Relaxed surfaces of TbMn2Si2 (I4/mmm)

Miller indices refer to the conventional cell with roughly a = 3.9 Å, c = 10.4 Å. A slab's termination, or an adsorbate's site, needn't be the most stable one. Unless it was free, the lattice is the bulk crystal's, which may come from another functional.

A (001) slab (8 Mn, 8 Si and 4 Tb atoms), relaxed in r2SCAN with the first 10 atoms held:
20
Lattice="3.9545 0 0 0 7.9584 0 0 0 24.7449" pbc="T T F"
Mn 1.977 0 10.324
Mn 0 1.966 10.34
Mn 1.977 3.98 10.324
Mn 0 5.945 10.34
Si 0 3.962 11.771
Si 0 7.941 11.771
Tb 1.977 1.966 12.974
Tb 1.977 5.945 12.974
Si 0 3.949 14.176
Si 0 7.928 14.176
Tb 0 3.906 7.997
Tb 0 7.885 7.997
Si 1.977 1.959 8.797
Si 1.977 5.938 8.797
Mn 0 1.969 15.605
Mn 1.977 3.941 15.631
Mn 0 5.948 15.605
Mn 1.977 7.92 15.631
Si 1.977 1.892 16.89
Si 1.977 5.871 16.89

A (001) slab (16 Mn, 16 Si and 8 Tb atoms), relaxed in r2SCAN:
40
Lattice="3.9545 0 0 0 15.9169 0 0 0 25.947" pbc="T T F"
Tb 0 11.803 7.958
Tb 0 15.824 7.985
Si 1.977 1.848 8.784
Si 1.977 9.961 8.846
Si 1.977 13.829 8.782
Si 1.977 6.167 9.058
Mn 1.977 3.952 10.128
Mn 0 1.933 10.279
Mn 0 6.021 10.316
Mn 1.977 15.811 10.34
Mn 1.977 8.088 10.355
Mn 0 9.955 10.351
Mn 1.977 11.934 10.399
Mn 0 13.838 10.365
Si 0 3.967 11.679
Si 0 7.998 11.785
Si 0 15.875 11.772
Si 0 11.901 11.862
Tb 1.977 1.951 12.913
Tb 1.977 5.948 12.874
Tb 1.977 13.919 13.034
Tb 1.977 9.922 13.074
Si 0 3.969 14.085
Si 0 7.872 14.163
Si 0 15.911 14.175
Si 0 11.902 14.268
Mn 1.977 3.936 15.549
Mn 1.977 0.059 15.608
Mn 0 2.032 15.582
Mn 0 5.914 15.596
Mn 1.977 7.782 15.592
Mn 0 9.849 15.632
Mn 0 13.937 15.668
Mn 1.977 11.917 15.819
Si 1.977 9.703 16.889
Si 1.977 5.909 17.102
Si 1.977 2.041 17.165
Si 1.977 14.021 17.163
Tb 0 0.045 17.961
Tb 0 4.067 17.988

A (103) slab (8 Mn, 8 Si and 4 Tb atoms), relaxed in r2SCAN:
20
Lattice="3.9545 0 0 -1.9772 7.9537 0 0 0 24.6595" pbc="T T F"
Mn 0 3.717 7.671
Si 0 1.266 7.952
Tb 0 7.077 8.511
Si 1.977 4.804 8.674
Mn 1.977 2.273 9.044
Mn 0 0.779 10.372
Si 1.977 6.291 10.599
Tb 0 4.018 11.02
Si 1.977 1.72 11.441
Mn 0 7.246 11.679
Mn 1.977 5.754 12.98
Si 1.977 3.325 13.218
Tb 0 1.027 13.639
Si 0 6.708 14.06
Mn 0 4.267 14.287
Mn 1.977 2.772 15.616
Si 1.977 0.241 15.985
Tb 1.977 5.922 16.148
Si 0 3.779 16.707
Mn 0 1.329 16.989

A (116) slab (28 Mn, 28 Si and 14 Tb atoms), relaxed in r2SCAN:
70
Lattice="9.922 0 0 -0.0404 11.2199 0 0 0 25.2894" pbc="T T F"
Si 3.507 0.02 7.727
Si 3.486 5.63 7.727
Mn 5.436 4.229 8.114
Mn 5.416 9.839 8.114
Mn 5.433 1.455 8.201
Mn 5.413 7.065 8.201
Tb 0.507 0.069 8.344
Tb 0.487 5.679 8.344
Si 7.487 0.047 8.516
Si 7.466 5.657 8.516
Si 0.962 2.851 9.133
Si 0.941 8.461 9.133
Mn 2.965 1.436 9.631
Mn 2.945 7.046 9.631
Tb 7.982 2.871 9.72
Mn 2.974 4.235 9.661
Tb 7.962 8.481 9.72
Mn 2.953 9.845 9.661
Si 4.965 2.853 10.16
Si 4.944 8.463 10.16
Si 8.577 0.056 10.681
Si 8.557 5.666 10.681
Mn 0.611 4.272 11.141
Mn 0.591 9.882 11.141
Tb 5.601 0.052 11.16
Mn 0.636 1.462 11.159
Tb 5.581 5.662 11.16
Mn 0.615 7.072 11.159
Si 2.573 0.056 11.639
Si 2.553 5.666 11.639
Si 6.252 2.86 12.192
Si 6.232 8.47 12.192
Mn 8.183 1.459 12.636
Tb 3.214 2.868 12.645
Mn 8.163 7.069 12.636
Tb 3.194 8.478 12.645
Mn 8.168 4.276 12.654
Mn 8.148 9.886 12.654
Si 0.176 2.876 13.098
Si 0.156 8.486 13.098
Si 3.875 0.069 13.65
Si 3.855 5.679 13.65
Tb 0.847 0.073 14.13
Mn 5.818 1.463 14.148
Mn 5.793 4.273 14.131
Tb 0.827 5.683 14.13
Mn 5.798 7.073 14.148
Mn 5.773 9.883 14.131
Si 7.794 0.07 14.608
Si 7.774 5.68 14.608
Si 1.464 2.882 15.129
Si 1.444 8.492 15.129
Mn 3.455 1.5 15.629
Tb 8.368 2.864 15.569
Mn 3.435 7.11 15.629
Tb 8.348 8.474 15.569
Mn 3.463 4.299 15.658
Mn 3.443 9.909 15.658
Si 5.467 2.885 16.156
Si 5.447 8.495 16.156
Si 8.884 0.078 16.774
Si 8.864 5.688 16.774
Tb 5.942 0.056 16.945
Tb 5.922 5.666 16.945
Mn 0.996 4.28 17.089
Mn 0.976 9.89 17.089
Mn 0.993 1.506 17.175
Mn 0.973 7.116 17.175
Si 2.942 0.105 17.562
Si 2.922 5.715 17.562

A (105) slab (24 Mn, 24 Si and 12 Tb atoms, net moment 5.2 μB), relaxed in r2SCAN:
60
Lattice="3.9545 0 0 0 22.5698 0 0 0 26.5582" pbc="T T F"
Si 1.977 16.774 7.736
Tb 0 18.846 7.878
Si 0 5.479 7.98
Mn 0 3.034 8.211
Mn 1.977 14.378 8.227
Mn 0 16.008 9.031
Mn 1.977 4.71 9.069
Si 1.977 2.188 9.38
Si 0 13.512 9.392
Si 1.977 20.286 9.537
Tb 1.977 11.229 9.646
Si 0 9.051 9.659
Tb 0 22.51 9.681
Mn 0 6.621 10.014
Mn 1.977 17.814 10.02
Mn 1.977 8.281 10.929
Mn 0 19.537 10.928
Si 1.977 5.853 11.289
Si 0 17.111 11.291
Tb 0 3.483 11.405
Tb 1.977 14.754 11.457
Si 1.977 1.175 11.573
Si 0 12.461 11.56
Mn 1.977 21.298 11.843
Mn 0 10.045 11.898
Mn 0 0.514 12.82
Mn 1.977 11.774 12.823
Si 0 20.665 13.14
Si 1.977 9.371 13.166
Tb 0 7.032 13.279
Tb 1.977 18.317 13.279
Si 1.977 4.693 13.392
Si 0 15.969 13.418
Mn 1.977 2.29 13.736
Mn 0 13.551 13.738
Mn 0 4.019 14.66
Mn 1.977 15.336 14.715
Si 0 1.604 14.998
Si 1.977 12.89 14.985
Tb 1.977 21.88 15.102
Tb 0 10.582 15.153
Si 1.977 8.212 15.269
Si 0 19.523 15.267
Mn 1.977 5.784 15.63
Mn 0 17.097 15.63
Mn 0 7.443 16.545
Mn 1.977 18.82 16.538
Tb 1.977 2.836 16.912
Si 0 5.013 16.899
Tb 0 14.124 16.878
Si 1.977 16.348 17.021
Si 0 0.553 17.166
Si 1.977 11.876 17.179
Mn 1.977 9.354 17.49
Mn 0 20.626 17.527
Mn 0 11.03 18.347
Mn 1.977 22.256 18.331
Si 0 8.585 18.578
Tb 0 17.789 18.68
Si 1.977 19.861 18.822
